Relaxed structures: Fm-3m Co(111) on P63/mmc Ru(0001)

9 cells of Co(111) on 7 of Ru(0001), with [01-1] along [5-4-10]; the film is strained by −3.9% and −3.9% in the plane and +4.3% along its normal. The learned potential PET-MAD placed the film on the substrate, for up to three pairs of terminations. DFT then relaxed up to 6 Å on each side of the interface, with the rest of the substrate held and the rest of the film rigid, and the same atoms of each slab alone.

The interface (Co54Ru42), relaxed in r2SCAN+rVV10:
96
Lattice="-1.3496 7.0126 0 -5.3983 -4.6751 0 0 0 38.4" pbc="T T F"
Ru -5.397 -3.118 7.552
Ru -4.048 -0.78 7.552
Ru -1.349 -0.78 7.552
Ru -5.397 1.557 7.552
Ru -2.698 1.557 7.552
Ru -4.048 3.895 7.552
Ru -1.349 3.895 7.552
Ru -5.398 -1.558 9.604
Ru -2.699 -1.558 9.604
Ru -4.049 0.779 9.604
Ru -1.349 0.78 9.604
Ru -5.398 3.117 9.604
Ru -2.699 3.117 9.604
Ru -1.349 5.455 9.604
Ru -5.399 -3.118 11.755
Ru -4.049 -0.78 11.755
Ru -1.35 -0.78 11.755
Ru -5.399 1.557 11.755
Ru -2.7 1.557 11.755
Ru -4.049 3.895 11.755
Ru -1.35 3.895 11.755
Ru -5.398 -1.556 13.902
Ru -2.701 -1.556 13.903
Ru -4.051 0.778 13.901
Ru -1.357 0.781 13.901
Ru -5.401 3.112 13.902
Ru -2.704 3.115 13.904
Ru -1.351 5.453 13.905
Ru -5.4 -3.117 15.998
Ru -4.044 -0.777 16.03
Ru -1.347 -0.772 16.02
Ru -5.397 1.55 16.026
Ru -2.709 1.558 16.034
Ru -4.06 3.897 16.016
Ru -1.349 3.887 16.017
Ru -5.379 -1.573 18.101
Ru -2.655 -1.577 18.105
Ru -4.056 0.772 18.122
Ru -1.344 0.814 18.103
Ru -5.429 3.103 18.1
Ru -2.711 3.155 18.1
Ru -1.378 5.428 18.102
Co -5.359 -3.057 20.274
Co -5.843 -0.649 20.343
Co -6.217 1.686 20.333
Co -4.396 3.201 20.341
Co -2.662 4.741 20.325
Co -3.647 -1.474 20.352
Co -1.797 0.005 20.369
Co -2.169 2.339 20.355
Co -4.003 0.865 20.519
Co -4.013 -2.801 22.383
Co -2.227 -1.248 22.414
Co -0.421 0.335 22.389
Co -0.848 2.671 22.387
Co -3.093 3.436 22.404
Co -1.319 5.022 22.399
Co -4.469 -0.455 22.456
Co -2.65 1.102 22.462
Co -4.915 1.899 22.454
Co -4.91 -1.758 24.474
Co -3.11 -0.198 24.483
Co -5.364 0.584 24.481
Co -1.308 1.366 24.477
Co -3.561 2.145 24.483
Co -5.815 2.924 24.476
Co -1.76 3.701 24.463
Co -4.012 4.476 24.463
Co -2.213 6.039 24.464
Co -5.363 -3.059 26.535
Co -3.563 -1.501 26.535
Co -5.813 -0.722 26.535
Co -1.764 0.057 26.535
Co -4.013 0.837 26.535
Co -6.262 1.616 26.535
Co -2.214 2.395 26.535
Co -4.463 3.174 26.535
Co -2.663 4.733 26.535
Co -4.013 -2.8 28.643
Co -2.214 -1.241 28.643
Co -4.463 -0.462 28.643
Co -0.414 0.317 28.643
Co -2.663 1.096 28.643
Co -4.913 1.876 28.643
Co -0.864 2.655 28.643
Co -3.113 3.434 28.643
Co -1.314 4.992 28.643
Co -4.913 -1.761 30.751
Co -3.113 -0.202 30.751
Co -5.363 0.577 30.751
Co -1.314 1.356 30.751
Co -3.563 2.135 30.751
Co -5.812 2.914 30.751
Co -1.764 3.694 30.751
Co -4.013 4.473 30.751
Co -2.214 6.031 30.751

The strained slab of Fm-3m Co(111) alone (Co54), relaxed in r2SCAN+rVV10:
54
Lattice="-1.3496 7.0126 0 -5.3983 -4.6751 0 0 0 24" pbc="T T F"
Co -5.359 -3.045 6.901
Co -3.56 -1.486 6.901
Co -5.809 -0.707 6.901
Co -1.76 0.072 6.901
Co -4.01 0.851 6.901
Co -6.259 1.63 6.901
Co -2.21 2.409 6.901
Co -4.46 3.189 6.901
Co -2.66 4.747 6.901
Co -4.01 -2.786 8.913
Co -2.211 -1.228 8.913
Co -4.46 -0.449 8.913
Co -0.411 0.33 8.913
Co -2.66 1.109 8.913
Co -4.91 1.889 8.913
Co -0.861 2.668 8.913
Co -3.11 3.447 8.913
Co -1.311 5.005 8.913
Co -4.909 -1.745 10.993
Co -3.11 -0.187 10.993
Co -5.359 0.592 10.993
Co -1.31 1.372 10.993
Co -3.559 2.151 10.993
Co -5.809 2.93 10.993
Co -1.76 3.709 10.993
Co -4.009 4.488 10.993
Co -2.21 6.047 10.993
Co -5.36 -3.048 13.054
Co -3.561 -1.49 13.054
Co -5.81 -0.711 13.054
Co -1.761 0.069 13.054
Co -4.011 0.848 13.054
Co -6.26 1.627 13.054
Co -2.211 2.406 13.054
Co -4.461 3.185 13.054
Co -2.661 4.744 13.054
Co -4.011 -2.788 15.162
Co -2.211 -1.23 15.162
Co -4.461 -0.451 15.162
Co -0.412 0.328 15.162
Co -2.661 1.108 15.162
Co -4.91 1.887 15.162
Co -0.862 2.666 15.162
Co -3.111 3.445 15.162
Co -1.312 5.003 15.162
Co -4.91 -1.749 17.271
Co -3.111 -0.191 17.271
Co -5.36 0.588 17.271
Co -1.312 1.367 17.271
Co -3.561 2.146 17.271
Co -5.81 2.926 17.271
Co -1.761 3.705 17.271
Co -4.011 4.484 17.271
Co -2.211 6.042 17.271
